Relaxed structures from a DFT study of Si on O's site in HfZrO4 (P-1)

They can include metastable forms and reference structures, such as a clean host or a free molecule. Learned potentials proposed many of the starting structures, and made any amorphous part.

A periodic cell (Hf24O95SiZr24, charge -2), relaxed in r2SCAN:
144
Lattice="4.2063 -10.4216 -5.2528 -4.2767 -10.3946 5.2606 -6.9153 -0.0147 -10.4522" pbc="T T T"
Zr -3.469 -10.617 -14.163
O -2.555 -8.995 -12.937
O -4.303 -11.275 -12.227
O -4.322 -6.073 -12.237
Zr -0.876 -10.266 -12.037
Hf -3.16 -12.85 -11.529
Hf -3.146 -7.608 -11.542
O -4.925 -13.85 -11.277
O -4.882 -8.66 -11.259
O -6.83 -16.81 -10.608
O -6.717 -11.695 -10.555
O -1.568 -11.732 -10.557
O -6.73 -1.367 -10.575
O -6.692 -6.502 -10.55
O -2.06 -9.16 -10.346
O -3.967 -17.368 -9.661
O -3.898 -12.177 -9.627
O -3.879 -6.998 -9.62
Hf -5.808 -18.273 -9.443
Hf -5.632 -13.226 -9.351
Hf -5.618 -8.05 -9.354
Hf -0.479 -8.061 -9.413
Hf -5.491 -2.81 -9.345
Zr -2.729 -15.871 -8.953
Zr -2.693 -10.653 -8.952
Zr -7.916 -15.796 -8.921
Zr -7.844 -10.657 -8.913
Zr -2.689 -5.465 -8.943
Zr -7.798 -5.418 -8.913
O -4.461 -14.761 -8.677
O -4.445 -9.562 -8.665
O 0.688 -9.575 -8.706
O -4.486 -4.474 -8.688
O -1.107 -11.793 -7.965
O -1.097 -6.601 -7.977
O -6.319 -16.905 -7.948
O -6.228 -11.771 -7.941
O -6.256 -6.622 -7.925
O -6.297 -1.535 -7.83
O -6.76 -14.251 -7.709
O -1.621 -14.281 -7.738
O -6.767 -9.087 -7.703
O -1.605 -9.079 -7.738
O -6.721 -3.928 -7.692
O -3.43 -16.506 -7.027
O -8.535 -11.327 -6.99
O -3.398 -11.282 -7.012
O 1.698 -11.287 -7.04
O -3.391 -6.096 -7.003
O -8.491 -5.968 -6.969
Zr -0.026 -10.2 -6.764
Zr -5.166 -15.42 -6.749
Zr -5.143 -10.191 -6.744
Zr -5.149 -5.024 -6.733
Hf -2.269 -18.036 -6.318
Hf -7.365 -12.837 -6.267
Hf -2.25 -12.813 -6.321
O -9.313 -8.353 -6.295
Hf -7.438 -7.611 -6.306
Hf -2.217 -7.609 -6.32
O -3.996 -19.082 -6.062
O -3.955 -13.886 -6.054
O 1.112 -8.634 -6.089
O -3.955 -3.465 -6.063
O -9.123 -13.844 -6.021
O -3.927 -8.676 -6.041
O -0.701 -16.907 -5.357
O -5.833 -16.936 -5.334
O -5.741 -11.705 -5.339
O -0.682 -11.693 -5.349
O -5.819 -6.497 -5.316
O -0.672 -6.479 -5.346
O -6.225 -14.43 -5.131
O -1.166 -14.348 -5.126
O -6.223 -9.124 -5.122
O -1.152 -9.145 -5.11
O -6.267 -3.948 -5.092
O -1.13 -3.934 -5.111
O -3.025 -17.374 -4.429
O -2.987 -12.181 -4.408
O 2.12 -12.141 -4.426
O -2.974 -6.962 -4.409
O 2.105 -6.912 -4.447
O -2.95 -1.789 -4.396
O -7.821 -12.568 -4.253
Hf 0.426 -13.21 -4.158
Hf -4.717 -13.265 -4.135
Si -9.084 -10.137 -4.118
Hf -4.696 -8.026 -4.144
Hf 0.437 -8.038 -4.141
Hf -4.69 -2.825 -4.136
Zr -1.827 -15.847 -3.729
Zr -6.773 -10.681 -3.683
Zr -1.809 -10.644 -3.706
Zr -1.786 -5.439 -3.7
O 1.562 -14.753 -3.47
O -3.561 -14.755 -3.434
O -3.546 -9.561 -3.428
O 1.606 -9.525 -3.445
O -3.532 -4.364 -3.439
O -0.259 -16.963 -2.759
O -0.226 -11.768 -2.732
O -5.345 -6.581 -2.72
O -0.208 -6.567 -2.72
O -5.233 -11.877 -2.638
O -0.778 -19.462 -2.529
O -5.884 -14.307 -2.479
O -0.742 -14.25 -2.505
O -5.815 -9.073 -2.484
O -0.72 -9.053 -2.498
O -0.721 -3.86 -2.487
O -2.575 -16.47 -1.817
O -2.507 -11.266 -1.766
O -2.513 -6.086 -1.775
O -7.547 -11.22 -1.705
Zr -4.284 -15.39 -1.502
Zr 0.845 -15.37 -1.547
Zr -4.245 -10.2 -1.482
Zr 0.895 -10.192 -1.537
Zr -4.251 -4.99 -1.505
Zr 0.863 -4.974 -1.491
Hf -1.414 -18.007 -1.131
Hf -6.482 -12.814 -1.051
Hf -1.363 -12.799 -1.075
Hf -1.339 -7.603 -1.066
Hf -1.34 -2.379 -1.073
O -3.094 -13.868 -0.792
O -3.062 -8.666 -0.787
O -3.066 -3.464 -0.804
O -4.914 -11.679 -0.057
O -0.488 -19.442 0.067
O -0.299 -14.297 0.132
O -5.382 -9.131 0.128
O -0.267 -9.134 0.125
O -0.22 -3.935 0.131
O -2.12 -12.166 0.826
O -2.084 -6.96 0.851
Hf -3.856 -13.197 1.125
Hf -3.8 -8.036 1.134
Zr -6.037 -10.622 1.561
O -2.704 -14.71 1.839
O -2.669 -9.589 1.793
O -4.476 -11.763 2.546
Zr -3.321 -10.157 3.824

A periodic cell (Hf24O95SiZr24), relaxed in r2SCAN:
144
Lattice="4.2063 -10.4216 -5.2528 -4.2767 -10.3946 5.2606 -6.9153 -0.0147 -10.4522" pbc="T T T"
Zr -3.514 -10.64 -14.177
O -2.467 -9.031 -12.966
O -4.311 -6.103 -12.256
O -4.289 -11.278 -12.242
Zr -0.885 -10.268 -11.986
Hf -3.13 -7.617 -11.556
Hf -3.167 -12.837 -11.533
O -4.914 -13.851 -11.275
O -4.852 -8.682 -11.261
O -6.707 -11.704 -10.555
O -1.578 -11.721 -10.571
O -6.69 -6.516 -10.553
O -6.727 -1.386 -10.573
O -6.763 -16.889 -10.545
O -2.052 -9.151 -10.353
O -3.902 -12.178 -9.632
O -3.885 -6.97 -9.642
Hf -5.769 -18.39 -9.46
Hf -5.635 -13.229 -9.36
Hf -5.607 -8.041 -9.361
Hf -0.481 -8.048 -9.406
Hf -5.69 -2.945 -9.333
Zr -2.743 -15.875 -8.944
Zr -7.893 -15.836 -8.918
Zr -7.845 -10.651 -8.922
Zr -2.703 -10.649 -8.945
Zr -7.843 -5.472 -8.9
Zr -2.694 -5.453 -8.938
O -4.488 -14.792 -8.692
O -4.447 -9.558 -8.653
O 0.672 -9.568 -8.717
O -4.433 -4.366 -8.649
O -6.297 -16.962 -7.967
O -1.13 -11.793 -7.966
O -1.103 -6.593 -7.981
O -6.251 -11.781 -7.925
O -6.248 -6.61 -7.93
O -6.252 -1.502 -7.878
O -1.638 -14.286 -7.739
O -6.775 -14.248 -7.702
O -6.767 -9.09 -7.688
O -1.612 -9.074 -7.742
O -6.751 -3.922 -7.704
O -3.441 -16.48 -7.015
O -8.575 -11.337 -7.013
O -3.425 -11.295 -7.014
O 1.685 -11.289 -7.049
O -3.406 -6.093 -7.013
O -8.485 -5.983 -6.929
Zr -0.037 -10.203 -6.767
Zr -5.186 -15.405 -6.746
Zr -5.138 -10.184 -6.738
Zr -5.147 -5.012 -6.72
Hf -2.277 -18.001 -6.304
Hf -7.397 -12.819 -6.299
Hf -2.258 -12.819 -6.318
O -9.299 -8.375 -6.258
Hf -7.419 -7.623 -6.298
Hf -2.211 -7.602 -6.33
O -4.014 -19.07 -6.106
O 1.118 -8.649 -6.086
O -9.102 -13.904 -5.952
O -3.995 -13.884 -6.045
O -3.922 -8.664 -6.044
O -3.96 -3.464 -6.044
O -0.694 -11.698 -5.35
O -5.843 -16.89 -5.335
O -0.701 -16.904 -5.338
O -5.843 -11.704 -5.295
O -5.823 -6.482 -5.308
O -0.663 -6.478 -5.346
O -6.325 -14.326 -5.086
O -1.177 -14.344 -5.119
O -6.18 -9.091 -5.105
O -1.156 -9.142 -5.113
O -6.277 -3.942 -5.094
O -1.131 -3.923 -5.11
O 2.11 -6.925 -4.456
O -3.03 -17.373 -4.424
O -3.006 -12.169 -4.415
O 2.122 -12.155 -4.423
O -2.958 -6.939 -4.42
O -2.974 -1.766 -4.414
O -8.311 -12.059 -4.3
Si -8.994 -10.432 -4.26
O -8.125 -7.093 -4.333
Hf -4.711 -13.269 -4.122
Hf 0.414 -13.222 -4.147
Hf -4.654 -7.976 -4.14
Hf 0.429 -8.037 -4.148
Hf -4.697 -2.831 -4.128
Zr -1.822 -15.843 -3.709
Zr -1.81 -10.642 -3.712
Zr -1.776 -5.418 -3.695
Zr -6.616 -10.549 -3.637
O -3.567 -14.765 -3.434
O 1.553 -14.766 -3.443
O -3.564 -9.565 -3.426
O 1.614 -9.528 -3.443
O -3.528 -4.346 -3.425
O -0.246 -16.968 -2.72
O -0.224 -11.77 -2.733
O -5.349 -6.56 -2.709
O -0.205 -6.567 -2.725
O -5.239 -11.862 -2.642
O -0.796 -19.456 -2.53
O -5.887 -14.289 -2.473
O -0.742 -14.258 -2.498
O -0.715 -9.054 -2.498
O -5.795 -9.031 -2.46
O -0.705 -3.854 -2.49
O -2.565 -16.471 -1.802
O -2.497 -11.266 -1.765
O -7.559 -11.209 -1.751
O -2.512 -6.085 -1.774
Zr -4.283 -15.388 -1.493
Zr 0.847 -15.385 -1.52
Zr 0.89 -10.192 -1.535
Zr -4.251 -4.987 -1.5
Zr 0.877 -4.996 -1.514
Zr -4.207 -10.191 -1.448
Hf -1.419 -18.014 -1.115
Hf -1.359 -12.806 -1.074
Hf -1.334 -7.6 -1.073
Hf -1.363 -2.379 -1.092
Hf -6.493 -12.802 -1.045
O -3.092 -13.866 -0.791
O -3.057 -8.658 -0.781
O -3.073 -3.463 -0.794
O -4.92 -11.676 -0.062
O -0.467 -19.482 0.07
O -0.288 -14.334 0.125
O -5.389 -9.123 0.131
O -0.253 -9.138 0.123
O -0.281 -3.981 0.119
O -2.112 -12.162 0.822
O -2.093 -6.977 0.858
Hf -3.844 -13.199 1.123
Hf -3.824 -8.034 1.139
Zr -6.054 -10.618 1.549
O -2.68 -14.711 1.843
O -2.674 -9.579 1.786
O -4.489 -11.754 2.538
Zr -3.357 -10.16 3.774

A periodic cell (Hf24O95SiZr24, charge +2), relaxed in r2SCAN:
144
Lattice="4.2063 -10.4216 -5.2528 -4.2767 -10.3946 5.2606 -6.9153 -0.0147 -10.4522" pbc="T T T"
Zr -3.653 -10.632 -14.266
O -2.283 -9.086 -13.023
O -4.184 -11.301 -12.322
O -4.312 -6.13 -12.271
Zr -0.826 -10.226 -11.847
Hf -3.103 -7.622 -11.573
Hf -3.228 -12.87 -11.463
O -4.799 -8.728 -11.275
O -4.919 -13.875 -11.244
O -6.755 -16.912 -10.566
O -6.691 -11.708 -10.562
O -1.609 -11.732 -10.613
O -6.686 -6.529 -10.572
O -6.754 -1.404 -10.632
O -2.026 -9.146 -10.339
O -3.872 -6.962 -9.677
O -3.928 -12.18 -9.617
Hf -5.734 -18.383 -9.482
Hf -5.593 -8.025 -9.376
Hf -0.471 -8.015 -9.368
Hf -5.662 -2.978 -9.435
Hf -5.668 -13.247 -9.341
Zr -2.683 -5.447 -8.954
Zr -7.894 -15.852 -8.931
Zr -2.743 -15.874 -8.935
Zr -7.852 -10.625 -8.919
Zr -2.723 -10.64 -8.927
Zr -7.863 -5.466 -8.918
O -4.485 -14.79 -8.687
O 0.661 -9.564 -8.717
O -4.443 -9.548 -8.65
O -4.415 -4.331 -8.665
O -5.936 -1.171 -8.215
O -6.303 -16.973 -7.976
O -1.145 -11.789 -7.983
O -1.114 -6.576 -7.972
O -6.242 -6.546 -7.957
O -6.265 -11.774 -7.923
O -1.639 -14.288 -7.745
O -6.776 -14.249 -7.717
O -1.628 -9.065 -7.733
O -6.744 -9.044 -7.708
O -6.717 -3.736 -7.735
O 1.68 -11.29 -7.063
O -3.437 -16.486 -7.007
O -8.565 -11.279 -6.983
O -3.435 -11.286 -7.009
O -3.424 -6.085 -7.028
O -8.499 -5.996 -6.949
Zr -5.181 -15.412 -6.754
Zr -0.051 -10.204 -6.772
Zr -5.156 -10.184 -6.739
Zr -5.143 -4.99 -6.736
Hf -2.249 -17.989 -6.297
Hf -7.371 -12.8 -6.336
Hf -2.263 -12.817 -6.328
Hf -7.385 -7.595 -6.307
Hf -2.246 -7.6 -6.324
O -9.192 -8.5 -6.152
O -3.973 -19.063 -6.058
O 1.105 -8.657 -6.087
O -9.084 -13.904 -5.983
O -3.996 -13.885 -6.048
O -3.977 -8.66 -6.035
O -3.952 -3.472 -6.033
O -0.698 -11.698 -5.357
O -0.687 -6.484 -5.35
O -5.831 -16.898 -5.341
O -0.693 -16.898 -5.337
O -5.827 -11.713 -5.289
O -5.82 -6.485 -5.321
O -6.328 -14.325 -5.103
O -1.186 -14.343 -5.126
O -6.292 -9.144 -5.086
O -1.177 -9.139 -5.113
O -6.285 -3.948 -5.102
O -1.129 -3.927 -5.115
O 2.096 -12.152 -4.464
O 2.102 -6.934 -4.467
O -3.018 -17.365 -4.412
O -3.002 -12.172 -4.416
O -8.246 -11.948 -4.436
O -2.99 -6.952 -4.417
O -2.989 -1.755 -4.417
O -8.114 -7.079 -4.328
Hf 0.385 -13.231 -4.156
Hf 0.398 -8.018 -4.166
Hf -4.701 -13.27 -4.141
Si -9.241 -10.61 -4.05
Hf -4.688 -7.997 -4.142
Hf -4.7 -2.839 -4.126
Zr -1.829 -15.833 -3.712
Zr -1.813 -10.642 -3.715
Zr -1.797 -5.426 -3.705
Zr -6.643 -10.61 -3.59
O -3.572 -14.765 -3.434
O 1.56 -14.74 -3.434
O -3.571 -9.563 -3.424
O 1.594 -9.523 -3.449
O -3.532 -4.342 -3.429
O -0.248 -16.964 -2.724
O -5.257 -11.824 -2.661
O -0.206 -11.766 -2.734
O -5.35 -6.576 -2.708
O -0.212 -6.566 -2.738
O -0.785 -19.457 -2.531
O -5.878 -14.269 -2.48
O -0.746 -14.255 -2.505
O -5.826 -9.057 -2.463
O -0.697 -9.063 -2.494
O -0.704 -3.86 -2.512
O -2.569 -16.464 -1.8
O -2.495 -11.266 -1.768
O -2.513 -6.088 -1.784
O -7.568 -11.255 -1.748
Zr -4.284 -15.385 -1.496
Zr 0.823 -15.396 -1.532
Zr 0.887 -10.199 -1.525
Zr -4.253 -4.992 -1.506
Zr 0.877 -5.021 -1.547
Zr -4.199 -10.185 -1.447
Hf -1.441 -18.012 -1.123
Hf -1.357 -12.804 -1.076
Hf -1.333 -7.6 -1.087
Hf -1.386 -2.398 -1.144
Hf -6.478 -12.827 -1.025
O -3.094 -13.856 -0.794
O -3.048 -8.662 -0.775
O -3.079 -3.477 -0.797
O -4.922 -11.678 -0.071
O -0.478 -19.476 0.054
O -0.297 -14.347 0.115
O -5.379 -9.118 0.131
O -0.23 -9.139 0.11
O -0.266 -3.996 0.096
O -2.099 -12.151 0.831
O -2.091 -6.958 0.842
Hf -3.834 -13.202 1.115
Hf -3.828 -8.022 1.13
Zr -6.064 -10.613 1.537
O -2.674 -14.72 1.833
O -2.67 -9.55 1.806
O -4.493 -11.749 2.51
Zr -3.396 -10.171 3.765

A periodic cell (Hf24O95SiZr24, charge +4), relaxed in r2SCAN:
144
Lattice="4.2063 -10.4216 -5.2528 -4.2767 -10.3946 5.2606 -6.9153 -0.0147 -10.4522" pbc="T T T"
Zr -3.645 -10.681 -14.181
O -2.385 -9.11 -13.057
O -4.295 -11.3 -12.247
O -4.311 -6.092 -12.238
Zr -0.998 -10.365 -11.972
Hf -3.127 -7.597 -11.551
Hf -3.185 -12.852 -11.524
O -4.888 -13.885 -11.253
O -4.81 -8.703 -11.27
O -6.698 -11.716 -10.556
O -1.599 -11.732 -10.565
O -6.681 -1.295 -10.554
O -6.76 -16.91 -10.545
O -6.682 -6.501 -10.54
O -1.928 -9.161 -10.393
O -3.85 -6.973 -9.66
O -3.887 -12.203 -9.61
Hf -5.922 -18.374 -9.446
Hf -5.626 -13.248 -9.355
Hf -5.585 -8.028 -9.376
Hf -5.62 -2.856 -9.374
Hf -0.52 -7.968 -9.327
O -3.842 -17.711 -9.111
Zr -7.914 -15.811 -8.898
Zr -7.827 -10.65 -8.926
Zr -2.706 -10.646 -8.931
Zr -7.813 -5.443 -8.889
Zr -2.711 -5.416 -8.933
Zr -2.654 -15.76 -8.834
O 0.659 -9.537 -8.783
O -4.472 -14.863 -8.702
O -4.428 -9.554 -8.659
O -4.442 -4.343 -8.645
O -6.255 -11.775 -7.951
O -1.118 -11.772 -7.962
O -6.316 -16.977 -7.933
O -6.233 -6.587 -7.917
O -1.117 -6.564 -7.95
O -6.189 -1.36 -7.939
O -6.743 -14.267 -7.72
O -1.611 -14.256 -7.731
O -6.736 -9.06 -7.723
O -1.619 -9.038 -7.744
O -6.738 -3.858 -7.697
O 1.698 -11.267 -7.061
O -8.556 -11.292 -6.995
O -3.398 -11.261 -7.004
O -3.43 -6.079 -7.008
O -3.315 -16.346 -6.883
O -8.535 -6.134 -6.871
Zr -5.138 -10.217 -6.755
Zr -0.046 -10.203 -6.774
Zr -5.162 -15.406 -6.717
Zr -5.155 -4.994 -6.721
O -4.014 -18.899 -6.492
Hf -7.407 -12.838 -6.334
Hf -2.245 -12.792 -6.294
Hf -7.342 -7.693 -6.328
Hf -2.245 -7.587 -6.307
Hf -2.102 -17.828 -6.15
O 1.108 -8.652 -6.088
O -9.123 -13.888 -5.995
O -3.985 -13.85 -6.046
O -3.993 -8.641 -6.028
O -3.951 -3.458 -6.033
O -9.086 -8.695 -5.846
O -5.794 -11.769 -5.364
O -5.81 -16.903 -5.318
O -0.687 -11.665 -5.331
O -5.947 -6.518 -5.254
O -0.68 -6.471 -5.333
O -0.613 -16.812 -5.24
O -6.303 -14.353 -5.101
O -1.165 -14.306 -5.104
O -6.301 -9.215 -5.115
O -1.19 -9.123 -5.108
O -6.247 -3.938 -5.073
O -1.143 -3.905 -5.112
O -3.017 -17.376 -4.385
O 2.121 -12.166 -4.428
O -8.179 -12.139 -4.416
O -3.008 -12.137 -4.396
O 2.151 -6.978 -4.432
O -3.005 -6.924 -4.411
O -2.984 -1.718 -4.441
Hf -4.692 -7.975 -4.17
Hf -4.689 -13.268 -4.14
Hf 0.399 -13.217 -4.128
Hf 0.404 -8.019 -4.141
Hf -4.669 -2.812 -4.121
Zr -6.844 -10.846 -3.778
Zr -1.821 -10.611 -3.703
Zr -1.775 -5.412 -3.691
Zr -1.804 -15.781 -3.644
O -3.562 -14.757 -3.416
O 1.571 -14.759 -3.411
O -3.673 -9.534 -3.37
O 1.579 -9.542 -3.444
O -3.503 -4.308 -3.406
Si -7.81 -8.597 -2.863
O -0.252 -16.972 -2.679
O -5.337 -11.766 -2.703
O -0.256 -11.758 -2.724
O -0.202 -6.563 -2.721
O -6.149 -8.87 -2.589
O -5.258 -6.538 -2.635
O -0.757 -19.459 -2.519
O -0.736 -14.253 -2.486
O -5.872 -14.245 -2.475
O -0.731 -9.049 -2.493
O -0.705 -3.832 -2.492
O -2.569 -16.455 -1.767
O -7.681 -11.255 -1.818
O -2.48 -6.054 -1.753
O -2.52 -11.243 -1.738
Zr -4.297 -15.362 -1.473
Zr 0.858 -15.397 -1.511
Zr -4.193 -10.202 -1.456
Zr 0.863 -10.19 -1.515
Zr 0.86 -4.991 -1.504
Zr -4.177 -4.933 -1.481
Hf -1.462 -18.006 -1.115
Hf -1.357 -12.804 -1.056
Hf -1.332 -7.59 -1.062
Hf -1.332 -2.368 -1.093
Hf -6.503 -12.802 -1.038
O -3.099 -13.845 -0.787
O -3.065 -8.648 -0.757
O -3.048 -3.415 -0.779
O -4.937 -11.655 -0.078
O -0.386 -19.556 0.08
O -0.287 -14.341 0.122
O -5.395 -9.071 0.093
O -0.232 -9.134 0.114
O -0.26 -3.937 0.132
O -2.119 -12.133 0.832
O -2.066 -6.952 0.873
Hf -3.846 -13.193 1.122
Hf -3.779 -8.001 1.162
Zr -6.072 -10.588 1.542
O -2.694 -14.718 1.828
O -2.619 -9.498 1.871
O -4.47 -11.731 2.534
Zr -3.379 -10.202 3.729

A periodic cell (Hf24O95SiZr24, charge -1, atomic moments summing to 0.7 μB), relaxed in r2SCAN:
144
Lattice="4.2063 -10.4216 -5.2528 -4.2767 -10.3946 5.2606 -6.9153 -0.0147 -10.4522" pbc="T T T"
Zr -3.504 -10.628 -14.188
O -2.521 -9.006 -12.953
O -4.285 -11.281 -12.255
O -4.333 -6.095 -12.25
Zr -0.874 -10.253 -12.007
Hf -3.152 -12.834 -11.552
Hf -3.15 -7.61 -11.544
O -4.906 -13.848 -11.277
O -4.87 -8.682 -11.26
O -6.815 -16.828 -10.585
O -6.712 -11.699 -10.56
O -1.572 -11.726 -10.583
O -6.695 -6.517 -10.551
O -6.729 -1.376 -10.573
O -2.049 -9.16 -10.356
O -3.965 -17.421 -9.62
O -3.896 -12.174 -9.644
O -3.88 -7.002 -9.629
Hf -5.835 -18.292 -9.427
Hf -5.631 -13.222 -9.354
Hf -5.619 -8.051 -9.354
Hf -0.48 -8.054 -9.41
Hf -5.569 -2.897 -9.351
Zr -2.699 -10.653 -8.955
Zr -2.743 -15.873 -8.947
Zr -7.918 -15.797 -8.917
Zr -7.846 -10.66 -8.915
Zr -2.69 -5.469 -8.941
Zr -7.822 -5.445 -8.91
O -4.474 -14.767 -8.678
O -4.447 -9.564 -8.66
O 0.677 -9.575 -8.717
O -4.479 -4.475 -8.684
O -1.121 -11.796 -7.976
O -1.099 -6.604 -7.977
O -6.322 -16.913 -7.942
O -6.238 -11.772 -7.936
O -6.258 -6.616 -7.927
O -6.229 -1.476 -7.898
O -1.63 -14.285 -7.74
O -6.773 -14.249 -7.704
O -6.77 -9.088 -7.693
O -1.612 -9.08 -7.743
O -6.726 -3.901 -7.708
O -3.44 -16.493 -7.019
O -8.564 -11.347 -7.012
O -3.412 -11.293 -7.02
O 1.69 -11.292 -7.048
O -3.398 -6.098 -7.002
O -8.493 -5.979 -6.953
Zr -0.033 -10.204 -6.77
Zr -5.183 -15.406 -6.744
Zr -5.145 -10.195 -6.744
Zr -5.153 -5.029 -6.729
Hf -2.272 -18.019 -6.319
Hf -7.4 -12.827 -6.258
Hf -2.254 -12.818 -6.324
Hf -7.437 -7.617 -6.294
Hf -2.219 -7.613 -6.323
O -9.304 -8.377 -6.246
O -4.008 -19.071 -6.093
O 1.11 -8.642 -6.092
O -3.966 -3.464 -6.068
O -9.129 -13.891 -6.01
O -3.969 -13.892 -6.048
O -3.932 -8.676 -6.041
O -0.702 -16.909 -5.35
O -0.688 -11.699 -5.356
O -5.841 -16.918 -5.332
O -5.765 -11.715 -5.321
O -5.828 -6.497 -5.312
O -0.671 -6.484 -5.347
O -6.271 -14.39 -5.108
O -1.171 -14.349 -5.124
O -6.212 -9.118 -5.108
O -1.156 -9.147 -5.112
O -6.276 -3.947 -5.098
O -1.136 -3.932 -5.118
O 2.107 -6.921 -4.45
O -3.026 -17.38 -4.429
O -2.991 -12.181 -4.412
O 2.117 -12.143 -4.431
O -2.973 -6.959 -4.413
O -2.965 -1.784 -4.412
O -8.007 -12.412 -4.274
Hf 0.416 -13.219 -4.157
Si -9.009 -10.153 -4.206
Hf -4.706 -13.28 -4.131
Hf -4.682 -8.011 -4.14
Hf 0.431 -8.038 -4.148
Hf -4.696 -2.832 -4.139
Zr -1.821 -15.851 -3.721
Zr -6.676 -10.651 -3.676
Zr -1.811 -10.647 -3.712
Zr -1.789 -5.433 -3.703
O 1.559 -14.754 -3.457
O -3.563 -14.771 -3.435
O -3.554 -9.566 -3.426
O 1.605 -9.535 -3.449
O -3.537 -4.361 -3.44
O -0.25 -16.97 -2.74
O -0.226 -11.773 -2.734
O -5.351 -6.577 -2.714
O -0.216 -6.574 -2.726
O -5.231 -11.89 -2.637
O -0.788 -19.464 -2.528
O -5.891 -14.309 -2.48
O -0.743 -14.257 -2.504
O -5.811 -9.067 -2.478
O -0.716 -9.06 -2.496
O -0.725 -3.86 -2.496
O -2.572 -16.475 -1.812
O -2.506 -11.269 -1.77
O -2.517 -6.091 -1.777
O -7.554 -11.211 -1.731
Zr -4.287 -15.395 -1.499
Zr 0.848 -15.366 -1.533
Zr -4.231 -10.198 -1.466
Zr 0.889 -10.196 -1.538
Zr -4.253 -4.992 -1.505
Zr 0.852 -4.995 -1.508
Hf -1.422 -18.011 -1.127
Hf -6.496 -12.813 -1.056
Hf -1.366 -12.803 -1.077
Hf -1.342 -7.607 -1.07
Hf -1.351 -2.384 -1.084
O -3.096 -13.871 -0.796
O -3.061 -8.67 -0.781
O -3.07 -3.466 -0.802
O -4.923 -11.68 -0.061
O -0.493 -19.456 0.075
O -0.291 -14.303 0.128
O -5.388 -9.128 0.128
O -0.263 -9.141 0.124
O -0.256 -3.963 0.12
O -2.123 -12.161 0.816
O -2.094 -6.965 0.852
Hf -3.857 -13.197 1.118
Hf -3.814 -8.042 1.139
Zr -6.049 -10.625 1.553
O -2.707 -14.715 1.83
O -2.666 -9.577 1.803
O -4.484 -11.762 2.541
Zr -3.337 -10.17 3.808
